Relaxed structures from a DFT study of these cases:
- tricarbonyl(trimethylenemethane)ruthenium adsorbed on a full inhibitor layer of butanal (bound by butanal + H* → C4H9O*; 3.0 per nm²) on hydroxylated monoclinic ZrO2(-111), with 4.5 bridging OH per nm²
- the reaction O-H* + Ru(tmm)(CO)3 → O-Ru(CO)3(tmm·H)* (Ru(tmm)(CO)3 = tricarbonyl(trimethylenemethane)ruthenium) at a full inhibitor layer of butanal (bound by butanal + H* → C4H9O*; 3.0 per nm²) on hydroxylated monoclinic ZrO2(-111), with 4.5 bridging OH per nm²
- the reaction [C4H9O]* + Ru(tmm)(CO)3 → [C4H9O]Ru(tmm)(CO)2* + CO (Ru(tmm)(CO)3 = tricarbonyl(trimethylenemethane)ruthenium) at a full inhibitor layer of butanal (bound by butanal + H* → C4H9O*; 3.0 per nm²) on hydroxylated monoclinic ZrO2(-111), with 4.5 bridging OH per nm²
- tricarbonyl(trimethylenemethane)ruthenium adsorbed on a full inhibitor layer of butanal (bound by butanal + H* → C4H9O*; 3.0 per nm²), less one molecule per cell, on hydroxylated monoclinic ZrO2(-111), with 4.5 bridging OH per nm²
- the reaction O-H* + Ru(tmm)(CO)3 → O-Ru(CO)3(tmm·H)* (Ru(tmm)(CO)3 = tricarbonyl(trimethylenemethane)ruthenium) at a full inhibitor layer of butanal (bound by butanal + H* → C4H9O*; 3.0 per nm²), less one molecule per cell, on hydroxylated monoclinic ZrO2(-111), with 4.5 bridging OH per nm²
- the reaction Ru(tmm)(CO)3 → Ru(tmm)(CO)2* + CO (Ru(tmm)(CO)3 = tricarbonyl(trimethylenemethane)ruthenium) at a full inhibitor layer of butanal (bound by butanal + H* → C4H9O*; 3.0 per nm²), less one molecule per cell, on hydroxylated monoclinic ZrO2(-111), with 4.5 bridging OH per nm²
- the reaction [C4H9O]* + Ru(tmm)(CO)3 → [C4H9O]Ru(tmm)(CO)2* + CO (Ru(tmm)(CO)3 = tricarbonyl(trimethylenemethane)ruthenium) at a full inhibitor layer of butanal (bound by butanal + H* → C4H9O*; 3.0 per nm²), less one molecule per cell, on hydroxylated monoclinic ZrO2(-111), with 4.5 bridging OH per nm²

They can include metastable forms and reference structures, such as a clean host or a free molecule. Learned potentials proposed many of the starting structures, and made any amorphous part.

A slab (C23H50O85RuZr36), relaxed in r2SCAN+rVV10 with the first 45 atoms held:
195
Lattice="11.9703 0 0 -4.9808 11.1149 0 0 0 30" pbc="T T F"
H 0.136 2.003 6.001
H 6.455 5.707 6.001
H 0.808 9.414 6
H 7.439 2.711 6.131
H 1.79 6.416 6.131
H -3.862 10.115 6.135
O -0.314 2.757 6.399
O 6.005 6.461 6.4
O 0.357 10.167 6.4
O 7.946 3.331 6.665
O 2.297 7.037 6.664
O -3.355 10.739 6.665
O 10.665 0.424 7.316
O 5.014 4.129 7.315
O -0.636 7.834 7.316
O 4.149 0.677 7.63
O 8.146 0.699 7.563
Zr 9.684 2.355 7.648
O -1.501 4.382 7.631
O 2.496 4.404 7.561
Zr 4.033 6.059 7.648
O -3.155 8.109 7.562
O 4.819 8.087 7.63
Zr -1.617 9.764 7.648
Zr 3.741 2.632 8.046
Zr -1.91 6.337 8.046
Zr 4.411 10.042 8.046
Zr 6.226 0.108 8.101
Zr 0.575 3.813 8.1
Zr 6.894 7.518 8.101
O 1.751 2.014 8.175
O 8.07 5.719 8.178
O 2.42 9.424 8.178
Zr 0.501 0.4 8.405
Zr 6.821 4.106 8.405
Zr 1.17 7.811 8.405
O 5.89 2.14 8.743
O 0.24 5.845 8.743
O 6.559 9.55 8.743
O -0.659 2.231 9.026
O 5.661 5.936 9.027
O 0.01 9.641 9.027
O 8.57 3.07 9.241
O 2.919 6.775 9.241
O -2.731 10.48 9.241
O 3.792 3.027 9.99
O -1.845 6.731 9.978
O 4.475 10.433 9.984
O 6.674 0.184 10.307
O 1.039 3.884 10.316
O 7.345 7.602 10.303
O 0.25 0.323 10.541
O 6.56 4.023 10.538
O 0.915 7.722 10.542
Zr -0.079 5.729 10.844
Zr 5.537 2.043 10.868
Zr 6.224 9.443 10.852
O 4.239 0.462 11.032
O -1.395 4.168 11.036
O 4.913 7.875 11.035
Zr 0.403 9.744 11.148
Zr -0.26 2.332 11.158
Zr 8.621 3.548 11.249
Zr 6.048 6.033 11.154
Zr 2.97 7.246 11.265
Zr -2.682 10.961 11.273
O 9.758 1.734 11.431
O 4.102 5.438 11.445
O -1.551 9.147 11.436
Zr 8.424 0.166 11.565
Zr 2.789 3.854 11.615
Zr -2.88 7.582 11.558
O 8.129 5.578 11.846
O 1.799 1.857 11.917
O 2.476 9.272 11.868
O 7.311 1.991 12.052
O 1.659 5.692 12.09
O -4.001 9.408 12.074
O -1.123 6.605 12.417
O 4.509 2.888 12.466
O 5.216 10.327 12.452
O -0.167 2.824 13.184
O 6.146 6.561 13.16
O 0.5 10.26 13.151
O 8.983 3.661 13.436
O 3.324 7.379 13.485
O -2.349 11.066 13.5
O 8.104 0.071 13.665
O 2.463 3.768 13.744
O -3.206 7.47 13.667
O 6.548 3.912 14.025
Zr 7.856 5.47 13.979
Zr 2.201 9.201 14.012
Zr 1.532 1.772 14.077
O 0.911 7.614 14.223
O 0.253 0.174 14.31
Zr 7.707 2.087 14.301
Zr -1.077 7.008 14.344
Zr 2.088 5.789 14.373
Zr -3.563 9.456 14.357
Zr 5.23 10.749 14.392
Zr 4.578 3.324 14.468
O 5.763 1.49 14.643
Zr -1.275 3.642 14.673
O 0.115 5.204 14.687
Zr 5.067 7.321 14.71
O 6.435 8.893 14.73
Zr -0.574 11.022 14.714
O -1.474 8.996 14.78
O 9.753 1.624 14.864
O 4.155 5.338 14.871
O -2.359 5.487 15.104
O 3.968 9.227 15.146
O 3.299 1.747 15.172
O 6.726 6.193 15.736
O 1.128 10.056 15.7
O 0.37 2.547 15.766
O 7.773 2.734 16.27
O 2.199 6.424 16.343
H 5.915 4.681 16.36
H 7.22 6.693 16.396
H 0.971 9.464 16.442
O -3.392 9.737 16.428
O 5.645 3.757 16.571
H 6.533 10.913 16.723
H 3.869 8.242 16.792
O -1.413 3.355 16.94
O 4.262 7.355 16.908
H -1.626 8.837 16.94
O -1.399 10.823 16.934
H 3.056 0.524 16.997
H 9.836 2.693 16.952
H 10.017 0.703 17.078
C -0.082 2.737 17.055
C 6.82 3.129 17.177
C -2.287 9.668 17.209
H 5.773 1.286 17.324
C 3.167 6.432 17.293
H 3.7 5.478 17.377
C 10.961 0.339 17.5
H 0.5 3.527 17.543
H -2.548 6.883 17.56
H 7.245 3.912 17.825
O 2.854 2.975 17.898
H 0.964 8.013 17.903
H 8.057 0.732 18.007
C -0.14 1.513 17.952
C 6.302 1.964 17.999
H 0.888 1.163 18.082
H 2.419 8.981 18.152
H 5.21 9.578 18.288
H 7.619 8.342 18.452
C 2.613 6.878 18.641
C -2.66 7.018 18.64
C 1.81 8.173 18.582
C 5.678 10.498 18.648
C 7.402 1.213 18.739
H 5.578 2.357 18.717
C -2.616 9.582 18.685
H -0.476 1.867 18.935
C 3.017 3.098 19.024
H 1.961 6.074 19
H 8.772 6.144 19.013
C -3.402 8.305 18.995
H -3.196 10.465 18.977
H 8.829 2.82 19.123
H -1.656 7 19.076
H 6.591 10.214 19.172
H 6.943 0.401 19.313
H -1.679 9.591 19.254
H 3.44 6.969 19.354
H 5.006 10.959 19.374
C 8.213 2.105 19.675
C 1.301 8.61 19.949
H 0.708 9.525 19.879
H -3.654 8.296 20.06
H 4.293 0.608 20.166
H 8.88 1.522 20.314
H 7.556 2.688 20.328
H 0.673 7.836 20.398
O 5.756 5.085 20.582
H 2.129 8.801 20.636
H 1.893 0.758 20.72
C 4.855 4.391 20.707
Ru 3.367 3.201 20.897
C 4.497 1.267 21.003
H 5.539 1.385 21.274
C 2.071 4.526 21.368
C 2.149 1.428 21.531
O 1.28 5.288 21.689
C 3.497 1.445 22.008
H 1.347 1.67 22.219
C 3.785 2.46 22.974
H 4.811 2.606 23.287
H 3.023 2.724 23.696

A slab (C23H50O85RuZr36), relaxed in r2SCAN+rVV10 with the first 45 atoms held:
195
Lattice="11.9703 0 0 -4.9808 11.1149 0 0 0 30" pbc="T T F"
H 0.136 2.003 6.001
H 6.455 5.707 6.001
H 0.808 9.414 6
H 7.439 2.711 6.131
H 1.79 6.416 6.131
H -3.862 10.115 6.135
O -0.314 2.757 6.399
O 6.005 6.461 6.4
O 0.357 10.167 6.4
O 7.946 3.331 6.665
O 2.297 7.037 6.664
O -3.355 10.739 6.665
O 10.665 0.424 7.316
O 5.014 4.129 7.315
O -0.636 7.834 7.316
O 4.149 0.677 7.63
O 8.146 0.699 7.563
Zr 9.684 2.355 7.648
O -1.501 4.382 7.631
O 2.496 4.404 7.561
Zr 4.033 6.059 7.648
O -3.155 8.109 7.562
O 4.819 8.087 7.63
Zr -1.617 9.764 7.648
Zr 3.741 2.632 8.046
Zr -1.91 6.337 8.046
Zr 4.411 10.042 8.046
Zr 6.226 0.108 8.101
Zr 0.575 3.813 8.1
Zr 6.894 7.518 8.101
O 1.751 2.014 8.175
O 8.07 5.719 8.178
O 2.42 9.424 8.178
Zr 0.501 0.4 8.405
Zr 6.821 4.106 8.405
Zr 1.17 7.811 8.405
O 5.89 2.14 8.743
O 0.24 5.845 8.743
O 6.559 9.55 8.743
O -0.659 2.231 9.026
O 5.661 5.936 9.027
O 0.01 9.641 9.027
O 8.57 3.07 9.241
O 2.919 6.775 9.241
O -2.731 10.48 9.241
O 3.792 3.024 9.99
O -1.847 6.729 9.979
O 4.474 10.431 9.985
O 6.675 0.184 10.308
O 1.038 3.883 10.316
O 7.345 7.602 10.304
O 0.249 0.321 10.541
O 6.56 4.022 10.539
O 0.915 7.723 10.542
Zr -0.082 5.73 10.843
Zr 5.539 2.041 10.867
Zr 6.225 9.443 10.853
O 4.24 0.461 11.036
O -1.395 4.168 11.041
O 4.913 7.876 11.036
Zr 0.403 9.743 11.148
Zr -0.26 2.33 11.159
Zr 8.62 3.547 11.25
Zr 6.048 6.034 11.155
Zr 2.969 7.246 11.264
Zr -2.682 10.959 11.271
O 9.757 1.733 11.428
O 4.101 5.437 11.443
O -1.552 9.148 11.433
Zr 8.425 0.164 11.568
Zr 2.789 3.853 11.612
Zr -2.88 7.584 11.559
O 8.13 5.578 11.847
O 1.8 1.853 11.915
O 2.476 9.271 11.869
O 7.311 1.988 12.054
O 1.657 5.693 12.087
O -4.001 9.409 12.077
O -1.117 6.617 12.417
O 4.51 2.887 12.464
O 5.217 10.328 12.454
O -0.171 2.81 13.186
O 6.145 6.563 13.159
O 0.496 10.247 13.154
O 8.984 3.661 13.436
O 3.313 7.378 13.487
O -2.349 11.064 13.506
O 8.102 0.067 13.67
O 2.459 3.762 13.737
O -3.206 7.469 13.669
O 6.551 3.91 14.023
Zr 7.856 5.47 13.977
Zr 2.2 9.199 14.015
Zr 1.534 1.767 14.075
O 0.254 0.169 14.324
Zr 7.708 2.085 14.303
Zr -1.08 7.003 14.347
O 0.915 7.61 14.273
Zr 2.083 5.778 14.367
Zr -3.564 9.453 14.366
Zr 5.23 10.744 14.396
Zr 4.579 3.323 14.463
O 5.763 1.483 14.645
Zr -1.278 3.636 14.674
O 0.106 5.195 14.661
Zr 5.061 7.322 14.71
O 6.433 8.889 14.729
Zr -0.573 11.021 14.716
O 4.158 5.335 14.843
O -1.475 8.992 14.79
O 9.752 1.622 14.864
O -2.363 5.486 15.11
O 3.968 9.217 15.147
O 3.299 1.755 15.176
O 6.723 6.199 15.735
O 1.124 10.041 15.719
O 0.372 2.544 15.762
O 7.764 2.726 16.275
H 5.94 4.705 16.339
O 2.178 6.292 16.373
H 7.223 6.707 16.384
H 0.898 9.382 16.383
O -3.406 9.706 16.447
O 5.656 3.787 16.562
H 6.423 10.862 16.73
H 3.765 8.154 16.837
O -1.389 3.368 16.949
O 4.214 7.291 16.901
O -1.408 10.812 16.904
H 3.077 0.523 17.023
H 9.843 2.728 16.993
H -1.634 8.826 16.971
H 9.949 0.729 17.066
C -0.075 2.711 17.053
C 6.817 3.146 17.176
H 3.784 5.35 17.235
C -2.292 9.666 17.217
C 3.195 6.272 17.268
H 5.624 1.394 17.387
C 10.876 0.334 17.494
H 0.534 3.471 17.563
H -2.487 6.896 17.749
H 7.264 3.922 17.821
H 7.851 0.587 17.865
C -0.169 1.472 17.925
H 0.845 1.077 18.029
C 6.266 2.014 18.019
O 2.995 2.516 18.24
H 0.946 7.632 18.153
H 4.976 9.67 18.343
H 7.649 8.374 18.547
H 2.322 8.664 18.536
C 7.342 1.15 18.653
C 2.708 6.539 18.684
C -2.603 9.647 18.7
C 5.556 10.538 18.666
H 5.632 2.456 18.796
C -2.61 7.09 18.819
C 1.795 7.748 18.836
H -0.466 1.825 18.921
H -3.187 10.54 18.944
H 2.158 5.643 18.995
H 8.101 1.784 19.131
C -3.373 8.385 19.091
H 6.461 10.165 19.148
H 8.833 6.23 19.236
H 0.982 10.702 19.198
C 2.704 2.67 19.337
H 3.577 6.627 19.345
H -1.612 7.112 19.266
H -1.658 9.7 19.254
H 4.972 11.076 19.417
C 6.742 0.192 19.67
H 2.506 10.625 20.088
H -3.624 8.442 20.155
C 1.299 7.89 20.27
H 0.627 8.742 20.388
H 6.281 0.738 20.498
H 0.756 6.994 20.578
O -0.304 4.526 20.665
H 1.324 0.219 20.804
C 0.671 3.956 20.851
H 2.134 8.027 20.962
Ru 2.237 2.907 21.173
H 3.727 0.478 21.266
C 1.127 0.991 21.536
C 3.463 4.34 21.497
O 4.204 5.177 21.738
H 0.089 1.136 21.807
C 3.48 1.235 22.001
C 2.14 1.303 22.495
H 4.291 1.561 22.64
C 1.855 2.427 23.331
H 0.833 2.598 23.646
H 2.627 2.79 23.998

A slab (C23H50O85RuZr36), relaxed in r2SCAN+rVV10 with the first 45 atoms held:
195
Lattice="11.9703 0 0 -4.9808 11.1149 0 0 0 30" pbc="T T F"
H 0.136 2.003 6.001
H 6.455 5.707 6.001
H 0.808 9.414 6
H 7.439 2.711 6.131
H 1.79 6.416 6.131
H -3.862 10.115 6.135
O -0.314 2.757 6.399
O 6.005 6.461 6.4
O 0.357 10.167 6.4
O 7.946 3.331 6.665
O 2.297 7.037 6.664
O -3.355 10.739 6.665
O 10.665 0.424 7.316
O 5.014 4.129 7.315
O -0.636 7.834 7.316
O 4.149 0.677 7.63
O 8.146 0.699 7.563
Zr 9.684 2.355 7.648
O -1.501 4.382 7.631
O 2.496 4.404 7.561
Zr 4.033 6.059 7.648
O -3.155 8.109 7.562
O 4.819 8.087 7.63
Zr -1.617 9.764 7.648
Zr 3.741 2.632 8.046
Zr -1.91 6.337 8.046
Zr 4.411 10.042 8.046
Zr 6.226 0.108 8.101
Zr 0.575 3.813 8.1
Zr 6.894 7.518 8.101
O 1.751 2.014 8.175
O 8.07 5.719 8.178
O 2.42 9.424 8.178
Zr 0.501 0.4 8.405
Zr 6.821 4.106 8.405
Zr 1.17 7.811 8.405
O 5.89 2.14 8.743
O 0.24 5.845 8.743
O 6.559 9.55 8.743
O -0.659 2.231 9.026
O 5.661 5.936 9.027
O 0.01 9.641 9.027
O 8.57 3.07 9.241
O 2.919 6.775 9.241
O -2.731 10.48 9.241
O 3.792 3.026 9.99
O -1.845 6.731 9.978
O 4.475 10.433 9.984
O 6.674 0.185 10.307
O 1.039 3.884 10.317
O 7.345 7.601 10.303
O 0.25 0.323 10.541
O 6.56 4.023 10.538
O 0.915 7.722 10.542
Zr -0.08 5.729 10.844
Zr 5.537 2.042 10.868
Zr 6.224 9.443 10.852
O 4.239 0.462 11.033
O -1.395 4.168 11.036
O 4.913 7.876 11.035
Zr 0.403 9.743 11.148
Zr -0.26 2.332 11.159
Zr 8.62 3.549 11.25
Zr 6.048 6.033 11.154
Zr 2.97 7.247 11.265
Zr -2.683 10.961 11.272
O 9.758 1.734 11.432
O 4.102 5.438 11.445
O -1.551 9.147 11.437
Zr 8.424 0.167 11.566
Zr 2.79 3.854 11.615
Zr -2.88 7.582 11.558
O 8.128 5.578 11.847
O 1.798 1.856 11.918
O 2.476 9.272 11.867
O 7.311 1.991 12.052
O 1.658 5.693 12.091
O -4.002 9.409 12.075
O -1.125 6.604 12.416
O 4.509 2.887 12.466
O 5.216 10.328 12.452
O 0.499 10.26 13.15
O -0.167 2.824 13.185
O 6.145 6.56 13.161
O 8.983 3.662 13.437
O 3.324 7.38 13.485
O -2.349 11.066 13.502
O 8.104 0.071 13.666
O 2.463 3.768 13.743
O -3.207 7.471 13.668
O 6.547 3.912 14.027
Zr 7.855 5.47 13.98
Zr 2.201 9.201 14.012
Zr 1.532 1.772 14.077
O 0.909 7.614 14.218
O 0.253 0.173 14.313
Zr 7.707 2.087 14.302
Zr -1.077 7.008 14.343
Zr 2.087 5.79 14.371
Zr -3.564 9.455 14.359
Zr 5.231 10.748 14.393
Zr 4.577 3.323 14.469
O 5.763 1.488 14.645
Zr -1.276 3.642 14.674
O 0.115 5.205 14.69
Zr 5.066 7.319 14.71
O 6.434 8.893 14.73
Zr -0.574 11.02 14.713
O -1.473 8.995 14.785
O 9.753 1.625 14.865
O 4.153 5.337 14.873
O -2.359 5.488 15.105
O 3.968 9.227 15.146
O 3.298 1.748 15.174
O 6.725 6.193 15.736
O 1.126 10.05 15.703
O 0.368 2.546 15.768
O 7.772 2.734 16.274
O 2.2 6.445 16.336
H 5.915 4.676 16.362
H 7.218 6.696 16.393
H 0.948 9.428 16.416
O -3.396 9.727 16.432
O 5.642 3.753 16.571
H 6.532 10.912 16.726
H 3.872 8.246 16.788
O -1.415 3.359 16.941
O 4.266 7.36 16.911
H -1.628 8.835 16.949
O -1.405 10.823 16.931
H 3.052 0.524 16.999
H 9.832 2.7 16.956
H 10.017 0.705 17.07
C -0.084 2.738 17.057
C 6.812 3.117 17.178
C -2.29 9.667 17.214
H 5.772 1.269 17.288
C 3.168 6.437 17.286
H 3.698 5.479 17.356
C 10.957 0.34 17.5
H 0.499 3.526 17.545
H -2.531 6.881 17.616
H 7.231 3.891 17.84
O 2.854 2.979 17.927
H 0.969 8.018 17.931
H 8.051 0.723 17.999
C -0.147 1.515 17.955
C 6.287 1.941 17.98
H 0.882 1.167 18.093
H 2.428 8.976 18.183
H 5.18 9.589 18.283
H 7.621 8.348 18.47
C 2.619 6.864 18.641
C 1.821 8.164 18.605
C 5.663 10.5 18.645
C 7.377 1.184 18.726
H 5.55 2.322 18.692
C -2.657 7.031 18.692
C -2.617 9.595 18.691
H -0.49 1.87 18.935
H 1.963 6.058 18.988
C -3.403 8.323 19.019
H -3.196 10.481 18.973
C 3.032 3.1 19.051
H 8.77 6.163 19.07
H -1.66 7.02 19.144
H 8.784 2.793 19.172
H 6.572 10.2 19.167
H 6.914 0.357 19.274
H -1.679 9.61 19.257
H 3.448 6.94 19.354
H 4.999 10.969 19.374
C 8.163 2.063 19.697
H 0.736 9.498 19.935
C 1.324 8.578 19.983
H -3.66 8.334 20.082
H 4.27 0.586 20.195
H 8.82 1.472 20.338
H 7.488 2.627 20.347
H 0.694 7.801 20.422
O 5.813 5.039 20.615
H 1.876 0.777 20.745
C 4.9 4.36 20.735
H 2.158 8.752 20.667
Ru 3.391 3.196 20.923
C 4.487 1.243 21.03
H 5.532 1.339 21.299
C 2.112 4.539 21.391
C 2.142 1.444 21.556
O 1.324 5.307 21.708
C 3.49 1.439 22.036
H 1.345 1.701 22.243
C 3.793 2.451 23
H 4.821 2.578 23.317
H 3.035 2.728 23.721

A slab (C16H44O82Zr36), relaxed in r2SCAN+rVV10 with the first 45 atoms held:
178
Lattice="11.9703 0 0 -4.9808 11.1149 0 0 0 27.5" pbc="T T F"
H 0.136 2.003 6.001
H 6.455 5.707 6.001
H 0.808 9.414 6
H 7.439 2.711 6.131
H 1.79 6.416 6.131
H -3.862 10.115 6.135
O -0.314 2.757 6.399
O 6.005 6.461 6.4
O 0.357 10.167 6.4
O 7.946 3.331 6.665
O 2.297 7.037 6.664
O -3.355 10.739 6.665
O 10.665 0.424 7.316
O 5.014 4.129 7.315
O -0.636 7.834 7.316
O 4.149 0.677 7.63
O 8.146 0.699 7.563
Zr 9.684 2.355 7.648
O -1.501 4.382 7.631
O 2.496 4.404 7.561
Zr 4.033 6.059 7.648
O -3.155 8.109 7.562
O 4.819 8.087 7.63
Zr -1.617 9.764 7.647
Zr 3.741 2.632 8.046
Zr -1.91 6.337 8.046
Zr 4.411 10.042 8.046
Zr 6.226 0.108 8.101
Zr 0.575 3.813 8.1
Zr 6.894 7.518 8.101
O 1.751 2.014 8.175
O 8.07 5.719 8.178
O 2.42 9.424 8.178
Zr 0.501 0.4 8.405
Zr 6.821 4.106 8.405
Zr 1.17 7.811 8.405
O 5.89 2.14 8.743
O 0.24 5.845 8.743
O 6.559 9.55 8.743
O -0.659 2.231 9.026
O 5.661 5.936 9.027
O 0.01 9.641 9.027
O 8.57 3.07 9.241
O 2.919 6.775 9.241
O -2.731 10.48 9.241
O 3.792 3.026 9.989
O -1.846 6.731 9.978
O 4.474 10.434 9.985
O 6.674 0.185 10.307
O 1.038 3.884 10.316
O 7.345 7.601 10.304
O 0.249 0.322 10.541
O 6.56 4.022 10.539
O 0.915 7.723 10.543
Zr -0.081 5.729 10.843
Zr 5.539 2.041 10.868
Zr 6.224 9.444 10.852
O 4.239 0.462 11.033
O -1.395 4.167 11.038
O 4.914 7.876 11.036
Zr 0.403 9.744 11.149
Zr -0.261 2.332 11.158
Zr 6.049 6.033 11.154
Zr 8.62 3.547 11.251
Zr 2.97 7.248 11.265
Zr -2.682 10.96 11.271
O 9.759 1.734 11.432
O 4.102 5.438 11.444
O -1.551 9.147 11.438
Zr 8.424 0.168 11.568
Zr 2.79 3.855 11.611
Zr -2.881 7.582 11.558
O 8.13 5.577 11.848
O 1.798 1.856 11.914
O 2.478 9.274 11.868
O 7.311 1.99 12.054
O 1.658 5.693 12.09
O -4.001 9.409 12.076
O -1.125 6.603 12.416
O 4.508 2.886 12.463
O 5.217 10.33 12.454
O -0.169 2.818 13.186
O 6.145 6.558 13.16
O 0.5 10.258 13.15
O 8.982 3.658 13.44
O 3.323 7.382 13.483
O -2.346 11.07 13.505
O 8.106 0.073 13.67
O 2.462 3.766 13.738
O -3.208 7.468 13.669
O 6.548 3.91 14.03
Zr 7.856 5.468 13.98
Zr 2.201 9.202 14.012
Zr 1.536 1.771 14.072
O 0.908 7.614 14.217
O 0.256 0.172 14.319
Zr 7.705 2.088 14.312
Zr -1.078 7.006 14.342
Zr 2.085 5.79 14.366
Zr -3.565 9.452 14.361
Zr 5.231 10.749 14.395
Zr 4.574 3.323 14.465
O 5.756 1.486 14.637
Zr -1.274 3.637 14.677
O 0.115 5.203 14.686
Zr 5.064 7.32 14.708
O 6.431 8.893 14.726
Zr -0.574 11.02 14.713
O -1.473 8.994 14.776
O 9.752 1.629 14.881
O 4.149 5.337 14.866
O -2.359 5.483 15.108
O 3.968 9.227 15.148
O 3.292 1.756 15.195
O 6.724 6.192 15.735
O 1.125 10.048 15.703
O 0.387 2.547 15.759
O 7.742 2.72 16.287
O 2.193 6.435 16.336
H 5.891 4.673 16.355
H 7.217 6.699 16.389
H 0.947 9.427 16.416
O -3.402 9.689 16.436
O 5.614 3.751 16.56
H 6.533 10.931 16.712
H 3.871 8.231 16.794
O 4.263 7.343 16.904
H -1.625 8.811 16.942
O -1.413 10.797 16.913
H 3.047 0.496 17.003
H 9.893 2.727 17.014
O -1.355 3.383 16.96
H 10.037 0.743 17.085
C -0.031 2.743 17.054
C 6.775 3.111 17.18
C -2.289 9.64 17.209
H 5.73 1.267 17.291
C 3.164 6.421 17.282
H 3.69 5.461 17.35
C 10.977 0.361 17.499
H 0.581 3.518 17.535
H -2.506 6.861 17.611
H 7.191 3.887 17.841
C -0.101 1.519 17.95
H 7.993 0.719 18.017
C 6.235 1.943 17.986
H 0.947 7.974 17.959
H 0.924 1.157 18.08
H 2.397 8.953 18.167
H 5.16 9.628 18.276
H 7.648 8.31 18.497
C 2.63 6.849 18.643
C 1.813 8.136 18.612
C 5.683 10.516 18.639
C 7.32 1.186 18.742
H 5.485 2.331 18.684
C -2.614 7.01 18.689
C -2.597 9.573 18.69
H -0.43 1.876 18.934
H 1.998 6.035 19.014
C -3.367 8.295 19.03
H -3.176 10.454 18.985
H 8.831 6.134 19.075
H -1.609 7.01 19.122
H 6.596 10.178 19.13
H 8.725 2.798 19.181
H -1.651 9.598 19.241
H 6.851 0.366 19.295
H 3.472 6.946 19.336
H 5.055 10.995 19.392
C 8.11 2.064 19.709
C 1.346 8.559 19.998
H 0.729 9.458 19.957
H -3.605 8.304 20.098
H 8.775 1.471 20.34
H 7.438 2.618 20.37
H 0.755 7.768 20.468
H 2.197 8.768 20.651
